Relaxed structures: Co4N

In Co4N, one Co atom in 32 (12-fold site) was replaced by Ni, Cu or Zn. All runs used one cell of 40 atoms, in which the atoms and the lattice relaxed.

Ni substituting for Co (12-fold site) in Co4N (Pm-3m), 1 in 32, spin-polarized, relaxed in PBEsol (our DFT code):
{"group": "Pm-3m", "cell": {"a": 7.339}, "sites": [["Co", "1b", 0.5, 0.5, 0.5], ["Co", "3c", 0, 0.5, 0.5], ["Co", "3d", 0, 0, 0.5], ["Co", "12i", 0, 0.2538, 0.2538], ["Co", "12j", 0.25, 0.25, 0.5], ["N", "8g", 0.2494, 0.2494, 0.2494], ["Ni", "1a", 0, 0, 0]]}

Ni substituting for Co (12-fold site) in Co4N (Pm-3m), 1 in 32, spin-polarized, relaxed in r2SCAN (VASP):
{"group": "Pm-3m", "cell": {"a": 7.41}, "sites": [["Co", "1b", 0.5, 0.5, 0.5], ["Co", "3c", 0, 0.5, 0.5], ["Co", "3d", 0, 0, 0.5], ["Co", "12i", 0, 0.2517, 0.2517], ["Co", "12j", 0.2486, 0.2486, 0.5], ["N", "8g", 0.25, 0.25, 0.25], ["Ni", "1a", 0, 0, 0]]}

Cu substituting for Co (12-fold site) in Co4N (Pm-3m), 1 in 32, spin-polarized, relaxed in PBEsol (our DFT code):
{"group": "Pm-3m", "cell": {"a": 7.342}, "sites": [["Co", "1b", 0.5, 0.5, 0.5], ["Co", "3c", 0, 0.5, 0.5], ["Co", "3d", 0, 0, 0.5], ["Co", "12i", 0, 0.2559, 0.2559], ["Co", "12j", 0.2502, 0.2502, 0.5], ["Cu", "1a", 0, 0, 0], ["N", "8g", 0.2492, 0.2492, 0.2492]]}

Cu substituting for Co (12-fold site) in Co4N (Pm-3m), 1 in 32, spin-polarized, relaxed in r2SCAN (VASP):
{"group": "Pm-3m", "cell": {"a": 7.415}, "sites": [["Co", "1b", 0.5, 0.5, 0.5], ["Co", "3c", 0, 0.5, 0.5], ["Co", "3d", 0, 0, 0.5], ["Co", "12i", 0, 0.2542, 0.2542], ["Co", "12j", 0.2494, 0.2494, 0.5], ["Cu", "1a", 0, 0, 0], ["N", "8g", 0.2495, 0.2495, 0.2495]]}

Zn substituting for Co (12-fold site) in Co4N (Pm-3m), 1 in 32, spin-polarized, relaxed in PBEsol (our DFT code):
{"group": "Pm-3m", "cell": {"a": 7.346}, "sites": [["Co", "1b", 0.5, 0.5, 0.5], ["Co", "3c", 0, 0.5, 0.5], ["Co", "3d", 0, 0, 0.5], ["Co", "12i", 0, 0.2551, 0.2551], ["Co", "12j", 0.2502, 0.2502, 0.5], ["N", "8g", 0.2497, 0.2497, 0.2497], ["Zn", "1a", 0, 0, 0]]}

Zn substituting for Co (12-fold site) in Co4N (Pm-3m), 1 in 32, spin-polarized, relaxed in r2SCAN (VASP):
{"group": "Pm-3m", "cell": {"a": 7.42}, "sites": [["Co", "1b", 0.5, 0.5, 0.5], ["Co", "3c", 0, 0.5, 0.5], ["Co", "3d", 0, 0, 0.5], ["Co", "12i", 0, 0.2526, 0.2526], ["Co", "12j", 0.2503, 0.2503, 0.5], ["N", "8g", 0.2499, 0.2499, 0.2499], ["Zn", "1a", 0, 0, 0]]}
